Relaxed crystal structures

SiC (R3m), relaxed in HSE06:
{"group": "R3m", "cell": {"a": 3.072, "c": 22.64}, "sites": [["Si", "3a", 0, 0, 0], ["Si", "3a", 0, 0, 0.2223], ["Si", "3a", 0, 0, 0.7778], ["C", "3a", 0, 0, 0.0833], ["C", "3a", 0, 0, 0.3059], ["C", "3a", 0, 0, 0.8613]]}

SiC (Pbca), relaxed in HSE06:
{"group": "Pbca", "cell": {"a": 6.122, "b": 5.338, "c": 5.252}, "sites": [["Si", "8c", 0.1332, 0.0869, 0.1745], ["C", "8c", 0.8664, 0.9081, 0.1887]]}

SiC (Pnma), relaxed in HSE06:
{"group": "Pnma", "cell": {"a": 5.091, "b": 15.398, "c": 5.328}, "sites": [["Si", "8d", 0.1759, 0.0531, 0.088], ["Si", "8d", 0.1764, 0.1503, 0.5837], ["Si", "4c", 0.1769, 0.25, 0.0834], ["C", "8d", 0.3028, 0.0529, 0.4139], ["C", "8d", 0.3032, 0.1505, 0.9154], ["C", "4c", 0.3017, 0.25, 0.4166]]}

SiC2 (P41212), relaxed in HSE06:
{"group": "P4_12_12", "cell": {"a": 3.923, "c": 14.25}, "sites": [["Si", "8b", 0.1625, 0.6508, 0.0525], ["C", "8b", 0.9634, 0.9989, 0.1249], ["C", "8b", 0.8106, 0.304, 0.0663]]}

SiC (P63), relaxed in HSE06:
{"group": "P6_3", "cell": {"a": 13.411, "c": 5.079}, "sites": [["Si", "6c", 0.12, 0.1372, 0.324], ["C", "6c", 0.1205, 0.1377, 0.6962], ["Si", "6c", 0.7502, 0.7144, 0.1763], ["C", "6c", 0.7503, 0.7146, 0.8008], ["Si", "6c", 0.3864, 0.2987, 0.1761], ["C", "6c", 0.3869, 0.2985, 0.8026], ["Si", "6c", 0.2282, 0.4039, 0.1761], ["C", "6c", 0.2278, 0.4043, 0.8026], ["Si", "6c", 0.5442, 0.1933, 0.1766], ["C", "6c", 0.5441, 0.1933, 0.8014], ["Si", "6c", 0.4389, 0.9296, 0.1767], ["C", "6c", 0.439, 0.9296, 0.8013], ["Si", "2b", "1/3", "2/3", 0.1769], ["C", "2b", "1/3", "2/3", 0.8016]]}

SiC (P63), relaxed in HSEsol:
{"group": "P6_3", "cell": {"a": 13.365, "c": 5.06}, "sites": [["Si", "6c", 0.1201, 0.1372, 0.324], ["C", "6c", 0.1205, 0.1377, 0.6966], ["Si", "6c", 0.7501, 0.7143, 0.1762], ["C", "6c", 0.7503, 0.7146, 0.8003], ["Si", "6c", 0.3865, 0.2988, 0.1756], ["C", "6c", 0.3869, 0.2985, 0.8021], ["Si", "6c", 0.2282, 0.404, 0.1756], ["C", "6c", 0.2278, 0.4043, 0.8021], ["Si", "6c", 0.5442, 0.1933, 0.1761], ["C", "6c", 0.5441, 0.1933, 0.801], ["Si", "6c", 0.439, 0.9296, 0.1762], ["C", "6c", 0.439, 0.9296, 0.8008], ["Si", "2b", "1/3", "2/3", 0.1764], ["C", "2b", "1/3", "2/3", 0.8011]]}

SiC (P63), relaxed in HSE06:
{"group": "P6_3", "cell": {"a": 8.145, "c": 5.189}, "sites": [["Si", "6c", 0.1847, 0.232, 0.325], ["C", "6c", 0.1855, 0.2329, 0.6921], ["Si", "6c", 0.6122, 0.5157, 0.1738], ["C", "6c", 0.6131, 0.5155, 0.805], ["Si", "2b", "1/3", "2/3", 0.1747], ["C", "2b", "1/3", "2/3", 0.8071]]}

SiC (P6cc), relaxed in HSE06:
{"group": "P6cc", "cell": {"a": 8.357, "c": 5.039}, "sites": [["Si", "12d", 0.4533, 0.1209, 0], ["C", "12d", 0.4474, 0.124, 0.3732]]}
